Relaxed structures from a DFT study of Ni on Ge's site at the 30° Shockley partial in Ge (Fd-3m)

They can include metastable forms and reference structures, such as a clean host or a free molecule. Learned potentials proposed many of the starting structures, and made any amorphous part.

The defect in the dipole's cell (Ge575Ni), relaxed in r2SCAN:
576
Lattice="21.4749 -19.7064 0.976 20.3655 19.7064 -0.8394 0 0 16.0607" pbc="T T T"
Ge 12.513 9.426 -0.336
Ge 28.773 10.242 -0.283
Ge 17.224 6.147 -0.162
Ge 26.494 6.962 -0.183
Ge 19.524 9.418 -0.152
Ge 26.47 9.411 -0.197
Ge 14.847 10.255 -0.228
Ge 14.866 12.735 -0.216
Ge 17.28 3.687 -0.09
Ge 24.246 3.683 -0.069
Ge 24.188 6.138 -0.13
Ge 19.547 6.959 -0.132
Ge 21.845 10.233 -0.146
Ge 21.851 12.692 -0.12
Ge 17.212 13.528 -0.139
Ge 24.167 13.512 -0.146
Ge 17.266 15.991 -0.068
Ge 24.204 15.969 -0.081
Ge 21.943 2.86 -0.045
Ge 19.609 16.812 -0.037
Ge 19.755 -0.416 0.092
Ge 15.203 0.404 0.077
Ge 22.058 0.404 0.073
Ge 19.892 -2.873 0.197
Ge 12.938 -0.431 0.155
Ge 12.971 -2.904 0.287
Ge 26.889 -2.867 0.284
Ge 29.328 -6.948 0.436
Ge 10.747 -6.307 0.458
Ge 31.661 -6.094 0.538
Ge 10.742 -3.899 0.458
Ge 31.668 -3.597 0.485
Ge 8.411 -7.03 0.581
Ge 6.141 -2.899 0.699
Ge 34.031 -2.821 0.864
Ge 6.205 -0.412 0.874
Ge 3.949 0.428 0.967
Ge 41.253 -0.419 1.078
Ge 38.952 0.42 1.121
Ge 4.232 2.886 1.197
Ge 34.226 -0.365 1.298
Ge 6.601 3.687 1.28
Ge 6.647 6.155 1.369
Ge 34.548 3.765 1.483
Ge 34.577 6.202 1.534
Ge 8.996 6.94 1.581
Ge 11.345 10.27 1.644
Ge 32.241 2.998 1.712
Ge 13.712 6.138 1.749
Ge 29.957 6.994 1.67
Ge 29.944 9.438 1.692
Ge 9.601 -0.656 1.794
Ge 11.436 2.81 1.754
Ge 13.756 3.671 1.835
Ge 27.661 6.158 1.817
Ge 16.039 6.966 1.825
Ge 16.025 9.434 1.796
Ge 18.356 10.242 1.849
Ge 25.313 10.226 1.821
Ge 25.312 12.676 1.843
Ge 18.459 2.863 1.944
Ge 25.412 2.867 1.945
Ge 27.7 3.707 1.881
Ge 20.713 6.137 1.887
Ge 23.026 6.954 1.878
Ge 23.001 9.409 1.859
Ge 18.37 12.705 1.874
Ge 20.698 13.52 1.894
Ge 23.072 16.807 1.948
Ge 20.772 3.679 1.951
Ge 20.747 15.98 1.963
Ge 16.293 -0.42 2.138
Ge 23.243 -0.418 2.085
Ge 30.066 -0.393 2.069
Ge 11.751 0.381 2.134
Ge 18.594 0.408 2.099
Ge 25.536 0.412 2.06
Ge 18.75 -16.82 2.177
Ge 21.077 -15.991 2.16
Ge 21.131 -13.531 2.241
Ge 21.07 -3.691 2.216
Ge 16.424 -2.878 2.228
Ge 23.382 -2.872 2.225
Ge 16.52 -12.693 2.299
Ge 23.459 -12.711 2.261
Ge 16.523 -10.242 2.329
Ge 23.477 -10.249 2.296
Ge 18.834 -9.422 2.291
Ge 25.807 -9.435 2.347
Ge 18.812 -6.967 2.281
Ge 25.797 -6.97 2.329
Ge 14.174 -6.171 2.345
Ge 21.125 -6.148 2.272
Ge 14.131 -3.714 2.292
Ge 28.085 -3.682 2.336
Ge 28.124 -6.147 2.414
Ge 9.582 -3.014 2.433
Ge 30.404 -2.821 2.418
Ge 32.222 0.642 2.362
Ge 30.492 -10.279 2.514
Ge 11.895 -9.47 2.452
Ge 11.883 -7.028 2.476
Ge 32.841 -6.949 2.577
Ge 7.255 -6.223 2.609
Ge 7.277 -3.783 2.652
Ge 35.188 -6.158 2.77
Ge 35.237 -3.69 2.848
Ge 7.578 0.372 2.8
Ge 37.604 -2.893 2.932
Ge 2.819 -0.425 2.959
Ge 0.531 0.418 3.008
Ge 37.88 -0.433 3.142
Ge 35.624 0.408 3.218
Ge 7.8 2.822 3.27
Ge 35.694 2.889 3.431
Ge 10.175 6.08 3.626
Ge 33.427 7.011 3.561
Ge 10.172 3.582 3.687
Ge 31.097 3.882 3.693
Ge 31.09 6.289 3.694
Ge 12.509 6.939 3.728
Ge 12.513 9.425 3.681
Ge 28.789 10.231 3.732
Ge 26.503 6.969 3.834
Ge 26.477 9.419 3.819
Ge 14.85 10.242 3.795
Ge 14.874 12.713 3.816
Ge 14.952 2.855 3.889
Ge 28.867 2.893 3.881
Ge 17.273 3.683 3.928
Ge 24.252 3.684 3.949
Ge 17.216 6.146 3.854
Ge 24.198 6.139 3.885
Ge 19.541 6.958 3.884
Ge 19.522 9.418 3.862
Ge 21.844 10.236 3.869
Ge 21.855 12.696 3.892
Ge 17.213 13.52 3.887
Ge 24.176 13.515 3.867
Ge 24.222 15.974 3.928
Ge 21.95 2.862 3.972
Ge 17.269 15.981 3.964
Ge 19.606 16.808 3.989
Ge 19.796 -0.413 4.103
Ge 26.641 -0.413 4.113
Ge 15.081 0.401 4.128
Ge 22.093 0.408 4.09
Ge 28.904 0.422 4.051
Ge 22.214 -16.818 4.159
Ge 17.631 -15.979 4.211
Ge 24.555 -15.989 4.188
Ge 17.597 -3.696 4.237
Ge 19.9 -2.869 4.213
Ge 12.772 -0.456 4.234
Ge 17.669 -13.523 4.286
Ge 24.616 -13.527 4.271
Ge 19.984 -12.703 4.259
Ge 26.956 -12.716 4.341
Ge 19.992 -10.244 4.294
Ge 15.367 -9.424 4.347
Ge 22.312 -9.427 4.3
Ge 15.347 -6.974 4.341
Ge 22.293 -6.968 4.289
Ge 24.615 -6.154 4.32
Ge 17.652 -6.15 4.289
Ge 24.562 -3.696 4.257
Ge 12.974 -2.905 4.309
Ge 26.877 -2.863 4.303
Ge 13.068 -10.266 4.43
Ge 26.984 -10.246 4.369
Ge 29.334 -6.948 4.446
Ge 29.323 -9.432 4.492
Ge 10.702 -6.179 4.482
Ge 31.672 -6.093 4.545
Ge 10.686 -3.714 4.49
Ge 31.685 -3.599 4.486
Ge 8.408 -7.027 4.598
Ge 6.184 -2.931 4.705
Ge 6.394 -0.462 4.819
Ge 34.078 -2.853 4.855
Ge 4.089 0.406 4.929
Ge 32.313 0.637 4.927
Ge 41.234 -0.426 5.147
Ge 34.458 -0.419 5.208
Ge 38.954 0.419 5.207
Ge 4.251 2.875 5.2
Ge 6.613 3.677 5.274
Ge 6.655 6.148 5.373
Ge 34.588 3.778 5.462
Ge 34.593 6.214 5.54
Ge 32.295 2.989 5.594
Ge 9 6.938 5.591
Ge 29.954 7.017 5.742
Ge 29.944 9.451 5.738
Ge 11.344 10.274 5.659
Ge 11.403 2.792 5.785
Ge 13.7 6.126 5.77
Ge 27.662 6.157 5.837
Ge 16.031 6.955 5.846
Ge 16.023 9.423 5.819
Ge 25.312 10.225 5.837
Ge 13.737 3.653 5.856
Ge 27.709 3.703 5.888
Ge 20.716 6.14 5.901
Ge 23.029 6.955 5.891
Ge 23 9.409 5.873
Ge 18.356 10.233 5.867
Ge 18.376 12.695 5.891
Ge 25.306 12.674 5.864
Ge 20.703 13.517 5.909
Ge 30.281 -0.357 5.966
Ge 18.465 2.866 5.957
Ge 25.418 2.866 5.965
Ge 20.775 3.683 5.966
Ge 20.758 15.976 5.977
Ge 23.085 16.807 5.958
Ge 16.332 -0.42 6.109
Ge 23.238 -0.416 6.132
Ge 18.623 0.411 6.09
Ge 25.53 0.411 6.122
Ge 18.756 -16.815 6.2
Ge 21.079 -15.982 6.184
Ge 21.071 -3.689 6.235
Ge 16.43 -2.876 6.236
Ge 23.382 -2.871 6.245
Ge 21.133 -13.523 6.26
Ge 16.532 -12.682 6.309
Ge 23.459 -12.701 6.28
Ge 16.528 -10.234 6.344
Ge 23.482 -10.24 6.312
Ge 18.839 -9.417 6.308
Ge 18.814 -6.963 6.3
Ge 25.808 -6.958 6.343
Ge 21.126 -6.145 6.29
Ge 14.138 -3.714 6.314
Ge 28.109 -3.659 6.343
Ge 11.575 0.354 6.258
Ge 11.897 -9.465 6.442
Ge 25.812 -9.424 6.364
Ge 11.888 -7.029 6.442
Ge 14.18 -6.168 6.354
Ge 28.14 -6.131 6.422
Ge 30.442 -2.797 6.413
Ge 30.493 -10.281 6.528
Ge 32.836 -6.946 6.596
Ge 7.25 -6.234 6.634
Ge 9.549 -3.005 6.581
Ge 7.255 -3.794 6.702
Ge 35.184 -6.161 6.792
Ge 35.232 -3.695 6.873
Ge 2.896 -0.425 6.926
Ge 7.389 0.41 6.923
Ge 37.59 -2.886 6.954
Ge 0.611 0.418 6.992
Ge 37.772 -0.416 7.198
Ge 9.527 -0.651 7.254
Ge 35.488 0.455 7.282
Ge 7.762 2.844 7.304
Ge 35.666 2.921 7.453
Ge 10.165 6.086 7.645
Ge 33.436 7.011 7.574
Ge 10.152 3.59 7.708
Ge 31.17 3.702 7.684
Ge 31.145 6.159 7.695
Ge 12.503 6.942 7.746
Ge 12.511 9.428 7.697
Ge 26.497 6.963 7.848
Ge 26.472 9.411 7.834
Ge 14.849 10.245 7.815
Ge 28.778 10.236 7.759
Ge 14.873 12.719 7.835
Ge 14.965 2.854 7.901
Ge 28.883 2.892 7.886
Ge 17.279 3.689 7.942
Ge 17.223 6.148 7.87
Ge 24.192 6.137 7.903
Ge 19.545 6.961 7.9
Ge 19.524 9.419 7.881
Ge 21.844 10.235 7.885
Ge 21.851 12.693 7.912
Ge 17.216 13.519 7.899
Ge 24.167 13.513 7.886
Ge 29.12 0.448 8.011
Ge 21.948 2.86 7.988
Ge 24.25 3.682 7.964
Ge 17.277 15.98 7.972
Ge 24.203 15.97 7.951
Ge 19.618 16.809 8
Ge 19.766 -0.412 8.134
Ge 26.804 -0.403 8.097
Ge 15.2 0.404 8.109
Ge 22.073 0.406 8.124
Ge 22.233 -16.817 8.169
Ge 17.621 -15.98 8.23
Ge 24.572 -15.99 8.194
Ge 19.897 -2.868 8.23
Ge 12.935 -0.432 8.186
Ge 17.665 -13.521 8.303
Ge 24.625 -13.528 8.28
Ge 19.982 -12.7 8.278
Ge 19.997 -10.242 8.311
Ge 22.316 -9.421 8.317
Ge 22.303 -6.962 8.303
Ge 17.644 -6.147 8.307
Ge 24.626 -6.144 8.334
Ge 17.593 -3.691 8.254
Ge 24.58 -3.683 8.269
Ge 12.971 -2.904 8.318
Ge 26.903 -2.859 8.315
Ge 26.965 -12.722 8.351
Ge 13.054 -10.249 8.444
Ge 26.988 -10.249 8.382
Ge 15.363 -9.427 8.363
Ge 15.338 -6.977 8.359
Ge 29.324 -9.43 8.505
Ge 29.332 -6.945 8.461
Ge 10.748 -6.307 8.49
Ge 10.741 -3.899 8.49
Ge 31.675 -3.581 8.506
Ge 8.413 -7.035 8.619
Ge 31.665 -6.08 8.562
Ge 6.141 -2.899 8.73
Ge 34.059 -2.834 8.868
Ge 6.201 -0.412 8.905
Ge 3.944 0.427 9
Ge 41.295 -0.425 9.127
Ge 39.012 0.416 9.18
Ge 4.231 2.886 9.229
Ge 34.339 -0.393 9.276
Ge 6.6 3.687 9.311
Ge 6.647 6.156 9.399
Ge 34.573 3.771 9.508
Ge 34.593 6.206 9.558
Ge 8.995 6.942 9.612
Ge 32.283 2.969 9.719
Ge 29.975 6.972 9.722
Ge 29.952 9.421 9.738
Ge 11.343 10.279 9.675
Ge 9.598 -0.656 9.823
Ge 11.434 2.81 9.785
Ge 13.711 6.139 9.78
Ge 27.67 6.153 9.842
Ge 16.026 9.43 9.836
Ge 13.754 3.671 9.866
Ge 27.715 3.703 9.896
Ge 20.713 6.138 9.918
Ge 16.038 6.964 9.86
Ge 23.027 6.954 9.908
Ge 23.002 9.409 9.89
Ge 18.356 10.241 9.884
Ge 25.314 10.225 9.852
Ge 18.371 12.703 9.911
Ge 25.312 12.675 9.874
Ge 20.699 13.519 9.929
Ge 18.46 2.864 9.975
Ge 25.429 2.864 9.971
Ge 20.773 3.681 9.982
Ge 20.749 15.978 10.001
Ge 23.073 16.807 9.983
Ge 23.303 -0.409 10.126
Ge 30.214 -0.356 10.111
Ge 18.591 0.409 10.131
Ge 25.623 0.414 10.107
Ge 18.764 -16.818 10.209
Ge 21.086 -15.987 10.193
Ge 21.081 -3.683 10.247
Ge 16.29 -0.42 10.169
Ge 11.747 0.381 10.165
Ge 21.137 -13.527 10.273
Ge 16.53 -12.684 10.329
Ge 23.463 -12.707 10.292
Ge 23.482 -10.244 10.327
Ge 18.84 -9.415 10.321
Ge 18.819 -6.961 10.311
Ge 21.133 -6.14 10.302
Ge 14.131 -3.715 10.324
Ge 16.424 -2.878 10.259
Ge 23.396 -2.865 10.256
Ge 16.53 -10.235 10.358
Ge 25.811 -9.428 10.377
Ge 25.805 -6.962 10.358
Ge 14.174 -6.171 10.377
Ge 28.133 -6.138 10.44
Ge 28.108 -3.67 10.361
Ge 32.416 0.633 10.391
Ge 30.491 -10.275 10.545
Ge 11.897 -9.47 10.485
Ge 11.883 -7.029 10.509
Ge 9.582 -3.013 10.463
Ge 30.428 -2.805 10.453
Ge 32.835 -6.937 10.61
Ge 7.255 -6.222 10.642
Ge 7.277 -3.782 10.684
Ge 35.181 -6.143 10.81
Ge 7.575 0.373 10.829
Ge 35.221 -3.667 10.884
Ge 37.603 -2.893 10.963
Ge 2.828 -0.426 11.002
Ge 0.542 0.416 11.059
Ge 37.907 -0.441 11.188
Ge 35.649 0.385 11.244
Ge 7.8 2.823 11.3
Ge 35.698 2.866 11.452
Ge 33.429 6.995 11.589
Ge 10.171 3.583 11.717
Ge 31.135 3.791 11.737
Ge 10.175 6.082 11.656
Ge 31.116 6.225 11.745
Ge 12.512 9.429 11.711
Ge 12.509 6.942 11.758
Ge 26.478 9.414 11.848
Ge 28.79 10.227 11.764
Ge 14.847 10.25 11.83
Ge 14.95 2.855 11.918
Ge 28.869 2.904 11.902
Ge 17.217 6.143 11.886
Ge 24.2 6.137 11.913
Ge 19.54 6.957 11.915
Ge 26.507 6.963 11.86
Ge 19.523 9.417 11.894
Ge 21.844 10.235 11.899
Ge 14.865 12.727 11.85
Ge 21.857 12.695 11.924
Ge 17.208 13.524 11.922
Ge 24.177 13.514 11.898
Ge 21.956 2.862 11.999
Ge 17.272 3.681 11.959
Ge 24.26 3.682 11.974
Ge 17.258 15.985 11.999
Ge 24.223 15.973 11.96
Ge 19.599 16.808 12.023
Ge 19.802 -0.414 12.126
Ge 22.103 0.408 12.108
Ge 29.084 0.463 12.137
Ge 22.217 -16.818 12.194
Ge 17.628 -15.982 12.241
Ge 24.557 -15.989 12.221
Ge 19.901 -2.87 12.24
Ge 26.772 -0.396 12.17
Ge 15.076 0.401 12.156
Ge 17.669 -13.527 12.317
Ge 24.618 -13.526 12.303
Ge 19.984 -12.701 12.292
Ge 19.995 -10.242 12.325
Ge 22.316 -9.421 12.331
Ge 22.302 -6.96 12.319
Ge 17.651 -6.153 12.319
Ge 17.597 -3.697 12.266
Ge 24.582 -3.679 12.287
Ge 12.973 -2.906 12.339
Ge 26.909 -2.852 12.335
Ge 12.768 -0.457 12.263
Ge 26.957 -12.716 12.373
Ge 26.984 -10.245 12.399
Ge 15.365 -9.432 12.377
Ge 15.346 -6.979 12.372
Ge 24.627 -6.142 12.35
Ge 13.067 -10.275 12.462
Ge 29.321 -9.432 12.524
Ge 29.327 -6.948 12.477
Ge 10.701 -6.179 12.513
Ge 10.684 -3.714 12.521
Ge 31.665 -3.599 12.528
Ge 8.408 -7.029 12.63
Ge 31.658 -6.093 12.583
Ge 6.184 -2.929 12.736
Ni 32.033 0.558 12.751
Ge 34.008 -2.773 12.85
Ge 6.399 -0.46 12.852
Ge 4.096 0.406 12.966
Ge 34.148 -0.248 13.093
Ge 41.224 -0.426 13.194
Ge 4.254 2.876 13.233
Ge 38.938 0.418 13.256
Ge 6.615 3.677 13.306
Ge 6.656 6.149 13.404
Ge 34.511 3.678 13.483
Ge 32.242 2.707 13.643
Ge 34.552 6.149 13.569
Ge 9.002 6.94 13.622
Ge 11.345 10.274 13.691
Ge 11.404 2.792 13.815
Ge 13.7 6.127 13.799
Ge 29.957 6.994 13.766
Ge 16.024 9.423 13.846
Ge 29.945 9.438 13.765
Ge 13.737 3.653 13.885
Ge 27.713 3.699 13.92
Ge 20.716 6.138 13.929
Ge 27.659 6.152 13.867
Ge 16.031 6.955 13.876
Ge 23.029 6.953 13.918
Ge 23.001 9.407 13.902
Ge 18.356 10.234 13.897
Ge 25.312 10.222 13.865
Ge 18.376 12.697 13.921
Ge 25.307 12.672 13.894
Ge 20.703 13.517 13.939
Ge 18.465 2.864 13.985
Ge 25.419 2.868 13.995
Ge 20.776 3.681 13.992
Ge 20.757 15.977 14.007
Ge 23.084 16.807 13.988
Ge 16.328 -0.422 14.133
Ge 23.243 -0.419 14.145
Ge 18.619 0.409 14.11
Ge 25.54 0.412 14.127
Ge 18.749 -16.815 14.232
Ge 21.075 -15.983 14.216
Ge 30.446 -0.239 14.199
Ge 21.133 -13.523 14.292
Ge 16.502 -12.726 14.339
Ge 23.461 -12.699 14.311
Ge 23.484 -10.235 14.343
Ge 18.826 -9.436 14.338
Ge 18.806 -6.975 14.33
Ge 21.122 -6.153 14.32
Ge 14.136 -3.717 14.343
Ge 21.068 -3.694 14.262
Ge 16.428 -2.879 14.265
Ge 23.382 -2.874 14.27
Ge 11.577 0.355 14.288
Ge 16.51 -10.263 14.374
Ge 25.817 -9.417 14.394
Ge 25.815 -6.945 14.375
Ge 14.179 -6.173 14.384
Ge 28.129 -3.632 14.38
Ge 11.895 -9.473 14.471
Ge 11.886 -7.033 14.472
Ge 28.153 -6.117 14.458
Ge 30.472 -2.749 14.474
Ge 30.493 -10.278 14.559
Ge 32.83 -6.943 14.625
Ge 9.549 -3.003 14.611
Ge 7.248 -6.229 14.661
Ge 7.255 -3.791 14.731
Ge 35.163 -6.115 14.808
Ge 35.19 -3.621 14.885
Ge 37.562 -2.871 14.979
Ge 2.896 -0.425 14.96
Ge 0.61 0.418 15.026
Ge 7.394 0.41 14.954
Ge 37.647 -0.396 15.199
Ge 9.531 -0.65 15.287
Ge 35.297 0.463 15.265
Ge 7.765 2.845 15.335
Ge 35.633 2.908 15.49
Ge 33.422 6.987 15.601
Ge 10.155 3.59 15.739
Ge 31.164 3.652 15.689
Ge 10.167 6.086 15.675
Ge 31.132 6.132 15.722
Ge 12.505 6.94 15.775
Ge 14.966 2.854 15.929
Ge 28.864 2.893 15.939
Ge 26.723 -0.417 16.136
Ge 29.014 0.438 16.058
Ge 22.231 -16.817 16.2
Ge 24.57 -15.989 16.224
Ge 17.598 -15.991 16.26
Ge 17.652 -13.533 16.334
Ge 24.624 -13.527 16.311
Ge 19.973 -12.708 16.307
Ge 19.99 -10.249 16.341
Ge 22.311 -9.428 16.347
Ge 22.296 -6.968 16.334
Ge 17.639 -6.155 16.336
Ge 17.588 -3.696 16.282
Ge 24.566 -3.692 16.299
Ge 26.965 -12.723 16.381
Ge 26.986 -10.25 16.412
Ge 15.357 -9.441 16.393
Ge 15.333 -6.985 16.388
Ge 24.619 -6.151 16.365
Ge 13.047 -10.263 16.472
Ge 29.323 -9.434 16.537
